Relaxed structures: SrSeO4

Films of SrSeO4 with (001) faces were cut to different thicknesses. Each has the bulk's composition, and bare surfaces. Indices refer to the conventional cell of the ordered crystal (I41/a). The in-plane lattice was held at the bulk's, and all atoms relaxed.

SrSeO4 (I41/a), relaxed in HSE06 (VASP):
{"group": "I4_1/a", "origin": 2, "cell": {"a": 5.253, "c": 12.245}, "sites": [["O", "16f", 0.1152, 0.4847, 0.6986], ["Se", "4b", 0, 0.25, 0.625], ["Sr", "4a", 0, 0.25, 0.125]]}

SrSeO4 (I41/a), relaxed in PBEsol (Quantum ESPRESSO):
{"group": "I4_1/a", "origin": 2, "cell": {"a": 5.221, "c": 12.122}, "sites": [["O", "16f", 0.1191, 0.4875, 0.7001], ["Se", "4b", 0, 0.25, 0.625], ["Sr", "4a", 0, 0.25, 0.125]]}

SrSeO4 (I41/a), relaxed in r2SCAN (VASP):
{"group": "I4_1/a", "origin": 2, "cell": {"a": 5.248, "c": 12.179}, "sites": [["O", "16f", 0.1166, 0.4861, 0.6996], ["Se", "4b", 0, 0.25, 0.625], ["Sr", "4a", 0, 0.25, 0.125]]}

The (001) surface of SrSeO4 (I41/a), 6.1 Å film, relaxed in HSE06 (VASP):
12
Lattice="5.2533 0.0003 0 -0.0003 5.2533 0 0 0 17.8613" pbc="T T F"
O 4.084 0.719 6.491
O 1.169 4.535 6.491
Se 0 0 7.378
Sr 2.626 2.627 7.469
O 0.691 1.206 8.286
O 4.562 4.047 8.286
O 3.318 1.207 9.576
O 1.935 4.047 9.576
Sr 0 2.627 10.393
Se 2.627 0 10.484
O 1.457 0.719 11.371
O 3.796 4.535 11.371

The (001) surface of SrSeO4 (I41/a), 6.1 Å film, relaxed in PBEsol (Quantum ESPRESSO):
12
Lattice="5.2215 0.0002 0 -0.0004 5.2207 0 0 0 17.8613" pbc="T T F"
O 4.042 0.721 6.502
O 1.179 4.5 6.502
Se 0 0 7.401
Sr 2.611 2.61 7.482
O 0.702 1.219 8.318
O 4.519 4.002 8.318
O 3.313 1.219 9.543
O 1.909 4.002 9.543
Sr 0 2.61 10.379
Se 2.611 0 10.46
O 1.432 0.721 11.359
O 3.79 4.5 11.359

The (001) surface of SrSeO4 (I41/a), 6.1 Å film, relaxed in r2SCAN (VASP):
12
Lattice="5.2452 0.0003 0 -0.0003 5.2452 0 0 0 17.8613" pbc="T T F"
O 4.063 0.709 6.497
O 1.182 4.537 6.497
Se 0 0 7.396
Sr 2.622 2.623 7.462
O 0.689 1.219 8.31
O 4.556 4.027 8.31
O 3.311 1.219 9.551
O 1.934 4.027 9.551
Sr 0 2.623 10.4
Se 2.623 0 10.466
O 1.441 0.709 11.364
O 3.804 4.537 11.364

The (001) surface of SrSeO4 (I41/a), 9.1 Å film, relaxed in HSE06 (VASP):
18
Lattice="5.2533 0.0003 0 -0.0003 5.2533 0 0 0 20.895" pbc="T T F"
O 4.082 0.716 6.476
O 1.171 4.538 6.476
Se 0 0 7.365
Sr 2.626 2.627 7.445
O 0.683 1.202 8.281
O 4.57 4.051 8.281
O 3.25 1.233 9.556
O 2.003 4.02 9.556
Se 2.627 0 10.447
Sr 0 2.627 10.447
O 1.393 0.623 11.339
O 3.859 4.63 11.339
O 3.829 1.944 12.614
O 1.424 3.31 12.614
Sr 0 0 13.45
Se 2.626 2.627 13.529
O 1.911 1.456 14.419
O 3.342 3.798 14.419

The (001) surface of SrSeO4 (I41/a), 9.1 Å film, relaxed in PBEsol (Quantum ESPRESSO):
18
Lattice="5.2215 0.0002 0 -0.0004 5.2207 0 0 0 20.895" pbc="T T F"
O 4.04 0.719 6.503
O 1.181 4.502 6.503
Se 0 0 7.404
Sr 2.611 2.61 7.476
O 0.693 1.215 8.329
O 4.528 4.006 8.329
O 3.25 1.24 9.547
O 1.971 3.981 9.547
Se 2.611 0 10.447
Sr 0 2.61 10.447
O 1.371 0.639 11.348
O 3.85 4.582 11.348
O 3.825 1.917 12.566
O 1.396 3.304 12.566
Sr 0 0 13.419
Se 2.611 2.61 13.491
O 1.892 1.429 14.392
O 3.329 3.791 14.392

The (001) surface of SrSeO4 (I41/a), 9.1 Å film, relaxed in r2SCAN (VASP):
18
Lattice="5.2452 0.0003 0 -0.0003 5.2452 0 0 0 20.895" pbc="T T F"
O 4.061 0.706 6.488
O 1.184 4.539 6.488
Se 0 0 7.387
Sr 2.622 2.623 7.447
O 0.68 1.215 8.309
O 4.564 4.031 8.309
O 3.251 1.239 9.547
O 1.994 4.007 9.547
Se 2.623 0 10.447
Sr 0 2.623 10.447
O 1.384 0.628 11.348
O 3.861 4.617 11.348
O 3.837 1.942 12.586
O 1.408 3.303 12.586
Sr 0 0 13.447
Se 2.622 2.623 13.508
O 1.917 1.438 14.407
O 3.328 3.807 14.407

The (001) surface of SrSeO4 (I41/a), 12.1 Å film, relaxed in HSE06 (VASP):
24
Lattice="5.2533 0.0003 0 -0.0003 5.2533 0 0 0 23.9285" pbc="T T F"
O 4.082 0.716 6.459
O 1.171 4.538 6.459
Se 0 0 7.349
Sr 2.626 2.627 7.428
O 0.683 1.202 8.265
O 4.57 4.052 8.265
O 3.245 1.236 9.542
O 2.008 4.018 9.542
Se 2.627 0 10.434
Sr 0 2.627 10.427
O 1.396 0.612 11.334
O 3.857 4.642 11.334
O 3.857 2.015 12.594
O 1.396 3.238 12.594
Sr 0 0 13.501
Se 2.626 2.627 13.494
O 2.008 1.391 14.387
O 3.245 3.862 14.387
O 4.57 1.425 15.663
O 0.683 3.829 15.663
Sr 2.627 0 16.5
Se 0 2.627 16.58
O 1.171 1.911 17.469
O 4.082 3.342 17.469

The (001) surface of SrSeO4 (I41/a), 12.1 Å film, relaxed in PBEsol (Quantum ESPRESSO):
24
Lattice="5.2215 0.0002 0 -0.0004 5.2207 0 0 0 23.9285" pbc="T T F"
O 4.04 0.719 6.501
O 1.181 4.502 6.501
Se 0 0 7.402
Sr 2.611 2.61 7.475
O 0.693 1.214 8.328
O 4.528 4.007 8.328
O 3.246 1.243 9.547
O 1.975 3.978 9.547
Se 2.611 0 10.448
Sr 0 2.61 10.442
O 1.374 0.627 11.357
O 3.848 4.593 11.357
O 3.848 1.983 12.571
O 1.373 3.238 12.571
Sr 0 0 13.486
Se 2.611 2.61 13.48
O 1.975 1.368 14.381
O 3.246 3.853 14.381
O 4.528 1.397 15.601
O 0.693 3.824 15.601
Sr 2.611 0 16.454
Se 0 2.61 16.527
O 1.181 1.892 17.427
O 4.04 3.329 17.427

The (001) surface of SrSeO4 (I41/a), 12.1 Å film, relaxed in r2SCAN (VASP):
24
Lattice="5.2452 0.0003 0 -0.0003 5.2452 0 0 0 23.9285" pbc="T T F"
O 4.061 0.706 6.478
O 1.184 4.54 6.478
Se 0 0 7.376
Sr 2.622 2.623 7.437
O 0.679 1.215 8.299
O 4.565 4.031 8.299
O 3.246 1.242 9.537
O 1.999 4.003 9.537
Se 2.623 0 10.438
Sr 0 2.623 10.434
O 1.386 0.616 11.347
O 3.859 4.63 11.347
O 3.859 2.007 12.582
O 1.386 3.238 12.582
Sr 0 0 13.494
Se 2.622 2.623 13.49
O 1.999 1.381 14.392
O 3.246 3.865 14.392
O 4.566 1.408 15.629
O 0.679 3.838 15.629
Sr 2.623 0 16.491
Se 0 2.623 16.552
O 1.184 1.917 17.451
O 4.06 3.328 17.451
